Relaxed structures from a DFT study of gaseous RuH(PF3); name: hydrido(trifluorophosphine)ruthenium

They can include metastable forms and fragments. An ion may have rearranged or come apart. Learned potentials proposed many of the starting structures.

The neutral form of RuH(PF3) (3 F, 1 H, 1 P and 1 Ru atoms, doublet), relaxed in ωB97X-D3(BJ):
6
pbc="F F F"
Ru -0.274 0.37 1.773
H -1.048 -0.948 1.449
F -0.951 0.177 -1.293
P 0.202 0.206 -0.229
F 1.108 1.266 -0.965
F 0.962 -1.071 -0.735

The cation of RuH(PF3) (3 F, 1 H, 1 P and 1 Ru atoms, charge +1, triplet), relaxed in ωB97X-D3(BJ):
6
pbc="F F F"
Ru -0.208 0.434 1.81
H -0.937 -0.878 1.385
F -1.036 0.133 -1.218
P 0.193 0.173 -0.307
F 1.055 1.249 -0.981
F 0.933 -1.111 -0.688

The anion of RuH(PF3) (3 F, 1 H, 1 P and 1 Ru atoms, charge -1, triplet), relaxed in ωB97X-D3(BJ):
6
pbc="F F F"
Ru -0.687 -0.323 1.348
H -1.467 -0.69 2.88
F -0.504 -0.013 -1.907
P 0.243 0.114 -0.478
F 0.853 1.569 -0.836
F 1.562 -0.658 -1.008
